Relaxed structures from a DFT study of an N dangling bond (backed by two Ga and one Al) near the interface of Si3N4 on the polar faces of Al0.25Ga0.75N

They can include metastable forms and reference structures, such as a clean host or a free molecule. Learned potentials proposed many of the starting structures, and made any amorphous part.

A periodic cell (Al40Ga110H41N292Si100, charge -1), relaxed in HSE06:
583
Lattice="11.0371 11.4701 0 -11.9201 11.4701 0 -0.3003 -0.2072 23.7841" pbc="T T T"
H -4.185 10.318 0.023
H 7.282 10.279 0.025
N 0.04 6.633 0.534
N -1.722 12.674 0.474
N 9.758 12.671 0.472
N -0.4 18.104 0.534
N -2.303 4.41 0.678
N -2.75 15.884 0.68
N 0.751 3.52 0.838
N -0.915 9.684 0.833
N -7.172 11.075 0.771
N 4.303 11.079 0.772
N 6.55 13.448 0.806
N -4.93 13.45 0.806
N -8.087 14.182 0.835
N 3.389 14.185 0.833
N 0.309 14.996 0.837
N -5.834 16.492 0.769
N 5.649 16.496 0.767
N 1.683 20.371 0.849
N -1.355 21.152 0.829
N -3.171 7.372 0.923
N -6.233 8.042 0.918
N 2.12 8.904 0.853
N -3.613 18.846 0.926
N 3.098 5.799 0.98
N 5.237 8.031 1.034
N -4.007 10.421 1.009
N 7.471 10.413 1.007
N -10.282 11.886 0.961
N 1.194 11.889 0.963
N 2.659 17.277 0.966
Ga -3.18 13.975 1.244
Ga 8.302 13.964 1.243
Ga -1.332 7.859 1.336
Al -2.225 10.972 1.321
Al 9.241 10.961 1.316
Ga -1.793 19.331 1.334
Al 0.404 1.678 1.357
Ga -0.521 4.874 1.394
Ga -3.643 5.572 1.443
Al 4.767 6.33 1.445
Ga 1.803 7.058 1.375
Al 0.849 10.187 1.427
Ga -5.381 11.747 1.426
Ga 6.097 11.729 1.417
Ga -8.556 12.366 1.437
Ga 2.929 12.351 1.435
Al -0.034 13.151 1.358
Ga -6.231 14.673 1.399
Ga 5.245 14.656 1.399
Ga -0.973 16.346 1.394
Ga -4.101 17.057 1.443
Ga 1.344 18.521 1.376
Al 0.394 21.659 1.425
Ga 2.584 4.097 1.467
Ga -4.488 8.631 1.547
Ga 6.919 8.608 1.526
Ga -7.578 9.33 1.497
Ga 3.948 9.28 1.472
Ga 2.138 15.563 1.458
Al 4.323 17.738 1.456
N -2.254 10.938 3.239
N 9.232 10.941 3.235
N 0.356 1.755 3.274
N -2.686 2.517 3.254
N -0.516 4.847 3.309
N -1.378 7.841 3.297
N 0.853 10.079 3.336
N -0.086 13.229 3.275
N -3.128 13.985 3.255
N -0.957 16.317 3.308
N -1.811 19.309 3.296
N 0.42 21.545 3.333
N 2.569 4.043 3.414
N -3.653 5.547 3.368
N -6.651 6.329 3.377
N 4.81 6.289 3.41
N 1.73 7.113 3.38
N -7.581 9.32 3.423
N 3.874 9.345 3.442
N -5.394 11.671 3.374
N 6.086 11.676 3.371
N -8.427 12.421 3.385
N 3.05 12.432 3.385
N -6.257 14.78 3.362
N 5.219 14.793 3.358
N 2.132 15.527 3.406
N -4.097 17.015 3.371
N 1.293 18.582 3.373
N -4.53 8.612 3.455
N 6.976 8.621 3.474
Ga -2.275 4.285 3.95
Al 3.042 5.822 3.919
Al 5.212 8.075 3.94
Ga -0.933 9.648 3.932
Ga -10.235 11.916 3.914
Ga 1.247 11.917 3.912
Ga -1.823 12.714 3.941
Ga 9.655 12.71 3.94
Ga -4.922 13.481 3.927
Ga 6.555 13.478 3.922
Ga -2.722 15.76 3.948
Al 2.6 17.299 3.918
Ga -1.377 21.116 3.928
Ga 0.801 3.518 3.966
Ga -0.029 6.609 3.992
Ga -3.147 7.34 3.979
Al -6.263 8.078 4.015
Al 2.142 8.859 3.997
Ga -4.025 10.434 3.971
Ga 7.453 10.427 3.963
Ga -7.134 11.142 4.036
Ga 4.341 11.137 4.03
Ga -8.016 14.224 3.99
Ga 3.461 14.225 3.987
Ga 0.36 14.992 3.963
Al -5.839 16.521 3.978
Al 5.647 16.524 3.975
Ga -0.476 18.078 3.991
Ga -3.592 18.817 3.974
Al 1.697 20.323 3.998
N 2.558 17.312 5.849
N -1.381 1.226 5.896
N 0.771 3.54 5.924
N -2.228 4.298 5.902
N 2.99 5.837 5.856
N -0.036 6.556 5.946
N -3.145 7.358 5.916
N -6.286 8.127 5.896
N 5.191 8.126 5.865
N 2.156 8.849 5.905
N -9.314 8.85 5.9
N -0.947 9.649 5.886
N -4.057 10.452 5.925
N 7.424 10.459 5.925
N -10.226 11.929 5.892
N 1.252 11.931 5.892
N -1.823 12.695 5.896
N -4.931 13.423 5.904
N 6.547 13.43 5.9
N -8.025 14.216 5.935
N 3.453 14.221 5.931
N 0.334 15.013 5.921
N -2.666 15.766 5.902
N -5.808 16.503 5.869
N 5.666 16.512 5.861
N -0.471 18.026 5.944
N -3.58 18.823 5.919
N -1.384 21.119 5.883
N -7.11 11.127 5.989
N 4.369 11.134 5.99
Ga -2.718 2.496 6.51
Ga 2.568 4.05 6.52
Al -0.497 4.799 6.523
Ga -3.605 5.555 6.497
Ga -6.705 6.318 6.514
Ga 4.774 6.325 6.49
Al 1.72 7.091 6.488
Ga -1.366 7.872 6.533
Ga -4.503 8.642 6.505
Ga 6.967 8.639 6.479
Al -7.584 9.363 6.523
Al 3.899 9.359 6.499
Ga -10.649 10.145 6.545
Ga 0.832 10.144 6.544
Ga -2.268 10.915 6.543
Ga 9.208 10.913 6.54
Al -5.372 11.681 6.532
Al 6.106 11.682 6.527
Ga -3.158 13.967 6.511
Ga -6.251 14.726 6.533
Ga 5.227 14.726 6.53
Ga 2.128 15.52 6.519
Al -0.938 16.27 6.521
Ga -4.046 17.025 6.495
Al 1.28 18.562 6.489
Ga -1.809 19.341 6.531
Ga 0.384 1.735 6.555
Ga -8.468 12.433 6.563
Ga 3.013 12.431 6.559
Ga -0.055 13.206 6.554
N -0.489 4.787 8.421
N -3.652 5.551 8.434
N 1.723 7.092 8.382
N 6.944 8.623 8.438
N -7.556 9.326 8.415
N 3.923 9.326 8.402
N -5.383 11.683 8.438
N 6.096 11.686 8.435
N -0.928 16.258 8.42
N -4.092 17.02 8.435
N 1.285 18.563 8.381
N 0.416 1.697 8.529
N -2.722 2.5 8.455
N 2.61 4.003 8.484
N -6.652 6.313 8.476
N 4.826 6.312 8.465
N -1.375 7.908 8.477
N -4.534 8.624 8.451
N -10.632 10.188 8.52
N 0.844 10.19 8.521
N -2.268 10.912 8.497
N 9.212 10.912 8.495
N -8.498 12.467 8.527
N 2.98 12.47 8.525
N -0.025 13.169 8.528
N -3.163 13.969 8.456
N -6.289 14.749 8.494
N 5.189 14.753 8.491
N 2.17 15.477 8.482
N -1.813 19.379 8.476
Ga -2.28 4.307 9.027
Al -5.373 5.03 9.05
Ga -0.039 6.6 9.024
Ga -3.166 7.357 9.016
Al -6.256 8.087 9.028
Al 5.222 8.086 9.015
Ga -2.722 15.779 9.027
Al -5.816 16.503 9.043
Ga -0.481 18.071 9.023
Ga -3.61 18.829 9.007
Ga -1.392 1.232 9.105
Ga 0.843 3.513 9.128
Ga 3.024 5.813 9.081
Ga -9.325 8.855 9.107
Ga 2.156 8.855 9.099
Ga -4.052 10.406 9.085
Ga 7.424 10.403 9.075
Ga -7.168 11.131 9.063
Ga 4.31 11.128 9.053
Ga -1.832 12.704 9.107
Ga -4.94 13.467 9.09
Ga 6.539 13.466 9.088
Al -8.023 14.225 9.101
Al 3.456 14.225 9.099
Ga 0.402 14.984 9.127
Ga 2.58 17.283 9.089
Ga -0.919 9.691 9.188
Al -10.203 11.921 9.165
Al 1.276 11.921 9.163
Ga -1.362 21.161 9.186
N -5.351 4.998 10.945
N -0.02 6.639 10.949
N -3.138 7.378 10.925
N -6.268 8.082 10.917
N 5.21 8.082 10.909
N -5.793 16.468 10.941
N -0.46 18.109 10.948
N -3.578 18.849 10.919
N -2.284 4.311 10.952
N 2.964 5.84 11.033
N -4.049 10.408 11.05
N 7.429 10.408 11.043
N -7.213 11.044 11.005
N 4.265 11.043 10.999
N -8.019 14.232 11.002
N 3.46 14.234 11.001
N -2.724 15.78 10.952
N 2.522 17.31 11.037
N -1.411 1.293 11.051
N 0.819 3.494 11.127
N -9.302 8.804 11.077
N 2.177 8.804 11.072
N -10.234 11.919 11.09
N 1.245 11.92 11.088
N -1.852 12.763 11.052
N -4.882 13.448 11.063
N 6.596 13.449 11.061
N 0.378 14.965 11.126
N -0.922 9.752 11.21
N -1.363 21.222 11.209
Ga -0.511 4.863 11.524
Ga -0.952 16.333 11.524
Al 0.352 1.706 11.643
Al -2.693 2.576 11.575
Ga -3.618 5.617 11.581
Ga -6.697 6.269 11.557
Ga 4.782 6.269 11.551
Ga -1.382 7.897 11.602
Ga -4.497 8.592 11.564
Ga 6.981 8.591 11.557
Al -7.554 9.262 11.6
Al 3.926 9.261 11.592
Ga -5.455 11.636 11.593
Ga 6.022 11.634 11.587
Al -0.088 13.177 11.643
Al -3.134 14.047 11.575
Ga -6.252 14.698 11.624
Ga 5.227 14.696 11.626
Ga -4.06 17.088 11.576
Ga -1.825 19.367 11.598
Al 1.668 7.07 11.671
Ga 9.129 11.024 11.747
Ga -8.445 12.434 11.703
Ga 3.035 12.432 11.698
Al 1.226 18.54 11.674
Ga 2.603 4.057 11.778
Ga -2.347 11.025 11.752
Ga 2.162 15.526 11.78
Ga -10.538 10.115 11.863
Ga 0.943 10.115 11.861
H 0.236 1.508 13.222
H -0.203 12.98 13.222
H -8.209 12.588 13.286
H 3.266 12.588 13.282
N -2.536 2.944 13.381
N 6.974 8.273 13.446
N -5.824 11.494 13.426
N 5.655 11.496 13.422
N -2.977 14.414 13.382
N -0.684 5.197 13.452
N -3.403 5.765 13.496
N -6.471 6.101 13.455
N 5.008 6.101 13.451
N 1.386 7.156 13.544
N -1.494 7.81 13.495
N -4.504 8.273 13.451
N 4.053 8.685 13.549
N -1.125 16.668 13.451
N -3.845 17.236 13.492
N 0.945 18.626 13.547
N -1.935 19.28 13.492
N -7.426 8.685 13.554
N 2.947 4.279 13.657
N -6.35 14.608 13.731
N 5.128 14.608 13.732
N 2.505 15.75 13.658
N -9.909 9.831 13.815
N 1.569 9.831 13.813
N -2.9 11.475 13.808
N 8.578 11.474 13.805
H -0.019 4.534 13.875
Si -2.326 4.563 13.928
H -7.22 9.618 13.944
H 4.259 9.618 13.939
H -5.38 14.863 13.944
H 6.098 14.863 13.945
Si -2.769 16.034 13.926
H -0.461 16.004 13.875
Si -3.089 7.407 14.007
Si -5.995 7.612 14.041
Si 5.484 7.612 14.038
Si -3.531 18.878 14.004
Si -0.22 6.839 14.113
Si -0.662 18.309 14.113
Si -7.373 16.122 14.213
Si 4.105 16.121 14.215
H 0.453 2.649 14.305
Si 2.378 8.346 14.311
H 0.009 14.121 14.306
Si 1.936 19.816 14.313
H -2.161 10.983 14.359
H 9.316 10.982 14.356
Si -4.523 11.196 14.49
Si 6.954 11.195 14.486
Si -6.311 12.824 14.454
Si 5.169 12.824 14.453
Si -3.077 13.197 14.566
Si 8.401 13.195 14.565
N 0.555 3.39 15.008
N 0.112 14.862 15.008
Si 2.174 3.908 15.124
Si -10.58 10.605 15.111
Si 0.898 10.606 15.109
N -4.657 12.862 15.15
N 6.822 12.861 15.148
Si 1.731 15.379 15.125
N -10.391 12.277 15.379
N 1.087 12.277 15.379
N -0.805 10.656 15.531
N -1.245 22.125 15.53
N -2.274 4.316 15.595
N -2.717 15.787 15.594
N 5.684 7.658 15.749
N -3.02 7.855 15.714
N -8.55 14.216 15.705
N 2.926 14.218 15.706
N -3.462 19.325 15.71
N -1.376 1.84 15.763
N -5.795 7.658 15.753
N -4.893 10.183 15.788
N 6.584 10.182 15.784
N -7.26 11.948 15.77
N 4.219 11.951 15.768
N -1.818 13.311 15.765
N -0.392 6.789 15.864
N -7.224 16.31 15.945
N 4.254 16.311 15.947
N -0.834 18.261 15.864
Si -0.861 3.46 16.024
N -8.675 8.05 16.005
N 2.804 8.049 16.002
Si -1.304 14.932 16.024
Si -0.094 0.812 16.135
Si -0.536 12.282 16.136
Si -8.895 12.656 16.144
Si 2.583 12.657 16.143
H -2.437 5.105 16.203
H -2.883 16.576 16.203
N 1.941 5.256 16.252
Si -4.449 8.593 16.29
Si 7.03 8.593 16.288
N 1.499 16.728 16.252
Si -1.677 7.584 16.748
Si -7.11 7.935 16.746
Si 4.368 7.934 16.744
N -10.197 10.024 16.748
N 1.281 10.024 16.746
Si -2.12 19.055 16.747
Si -6.211 10.873 16.778
Si 5.268 10.872 16.776
Si -7.389 14.821 16.84
Si 4.087 14.821 16.842
H -5.508 13.531 16.926
H 5.97 13.535 16.924
Si 0.487 5.754 17.005
Si 0.044 17.225 17.005
Si 3.434 5.401 17.056
Si -0.368 10.203 17.15
Si 2.992 16.87 17.056
Si -0.81 21.673 17.15
Si -8.973 9.165 17.447
Si 2.506 9.164 17.444
N -7.241 9.582 17.375
N 4.238 9.582 17.369
N -0.414 4.218 17.465
N -0.856 15.689 17.466
N -6.235 13.836 17.578
N 5.245 13.839 17.577
H -4.668 6.057 17.697
H -5.11 17.529 17.7
N -1.184 8.919 17.786
N -9.332 12.834 17.787
N 2.148 12.836 17.786
N -1.625 20.389 17.786
N -0.144 0.32 17.858
N -2.078 6.434 17.943
N 4.048 6.71 17.95
N -0.588 11.788 17.859
N -2.521 17.905 17.941
N -4.403 8.775 18.005
N 7.079 8.776 18.001
N -5.083 11.598 18.034
N 6.401 11.6 18.027
N 3.607 18.179 17.951
N 3.492 4.011 18.057
N 3.05 15.483 18.06
H -9.893 12.1 18.189
H 1.599 12.096 18.195
N 0.6 6.752 18.436
N 0.16 18.222 18.437
H 8.294 13.621 18.546
H -3.188 13.622 18.55
Si -3.549 5.999 18.652
Si -4.116 10.368 18.731
Si 7.365 10.368 18.728
Si -3.991 17.472 18.655
Si -9.244 14.207 18.798
Si 2.232 14.206 18.8
Si -1.417 3.897 18.905
Si -1.861 15.368 18.906
N -1.826 2.216 18.975
Si -6.024 12.762 19.013
Si 5.457 12.757 19.008
N -2.27 13.686 18.976
N -3.124 4.436 19.201
Si -0.91 6.518 19.229
N -9.371 8.85 19.183
N 2.104 8.85 19.179
N -3.566 15.907 19.201
Si -1.353 17.989 19.226
Si -1.113 0.691 19.276
N 8.977 10.681 19.345
Si -1.557 12.161 19.277
N -2.505 10.679 19.35
Si -1.373 9.303 19.486
Si -1.816 20.773 19.487
Si -4.98 8.131 19.569
Si 6.5 8.135 19.569
Si 4.275 6.29 19.675
Si 3.828 17.754 19.672
N 1.307 3.037 19.828
Si 1.601 7.27 19.785
N -6.941 11.409 19.812
N 4.535 11.417 19.797
N 0.858 14.507 19.825
Si 1.157 18.741 19.788
N -0.545 4.983 19.93
N -0.988 16.455 19.93
N -8.093 13.766 19.97
N 3.373 13.768 19.98
N -6.499 16.382 20.021
N 4.978 16.382 20.028
N 2.561 5.867 20.121
N -3.983 6.867 20.1
N -6.587 7.932 20.118
N 4.893 7.938 20.11
N 2.119 17.337 20.125
N -4.421 18.343 20.102
N -1.586 7.78 20.167
N -4.84 9.759 20.17
N 6.643 9.761 20.166
N -5.521 13.963 20.225
N 5.954 13.963 20.221
N -2.022 19.249 20.167
Si -4.376 4.061 20.296
Si -4.816 15.535 20.301
N -0.027 9.895 20.434
Si -9.761 10.069 20.422
Si 1.721 10.07 20.421
N -9.78 11.796 20.358
N 1.693 11.797 20.353
N -0.468 21.368 20.432
Si 1.129 4.665 20.47
Si 0.682 16.133 20.47
Si -7.024 14.846 20.616
Si 4.451 14.841 20.614
Si -6.697 9.747 20.652
Si 4.789 9.753 20.655
Si -8.148 12.208 20.655
Si 3.329 12.201 20.657
Si 1.13 1.606 20.908
Si 0.686 13.075 20.907
N -0.487 0.942 20.996
H -0.384 10.706 20.951
N -0.933 12.41 20.998
H -0.826 22.178 20.951
Si -2.788 7.377 21.32
H 0.147 8.224 21.345
Si -3.227 18.858 21.323
H -0.295 19.694 21.349
N 0.691 7.364 21.393
N 0.253 18.837 21.399
N -8.339 9.893 21.518
N 3.145 9.908 21.505
Si -4.218 10.095 21.769
Si 7.262 10.108 21.768
N -4.132 4.327 22.034
N -3.547 11.749 22.021
N 7.936 11.763 22.01
N -4.576 15.8 22.035
N 0.772 4.831 22.182
N -1.935 6.032 22.21
N -3.282 8.745 22.174
N 8.219 8.769 22.163
N 5.539 10.194 22.234
N 0.329 16.302 22.182
N -2.376 17.505 22.211
N -5.949 10.152 22.253
H -4.352 12.297 22.34
H 7.13 12.308 22.331
N -7.854 12.414 22.332
N 3.622 12.413 22.331
N -7.416 15.117 22.267
N 4.065 15.115 22.269
Si -1.666 1.26 22.379
N 1.668 2.3 22.396
N -1.369 3.039 22.382
H -6.017 6.138 22.396
H 5.455 6.151 22.399
Si -2.11 12.728 22.382
N 1.223 13.771 22.395
N -1.814 14.508 22.384
Si -0.167 6.242 22.497
Si -0.612 17.712 22.496
Si -2.52 4.407 22.69
Si -2.969 15.882 22.693
Si -7.428 10.832 22.806
Si 4.058 10.828 22.813
Si -6.168 16.24 22.802
Si 5.32 16.218 22.797
Si 0.37 3.352 22.9
Si -8.497 13.888 22.899
Si 2.978 13.881 22.897
Si -0.076 14.822 22.898
H 1.899 8.677 23.619
H -1.258 9.46 23.595
H 1.45 20.152 23.613
H -1.71 20.926 23.591
H -3.523 7.326 23.698
H -6.503 7.886 23.683
H -3.988 18.794 23.703
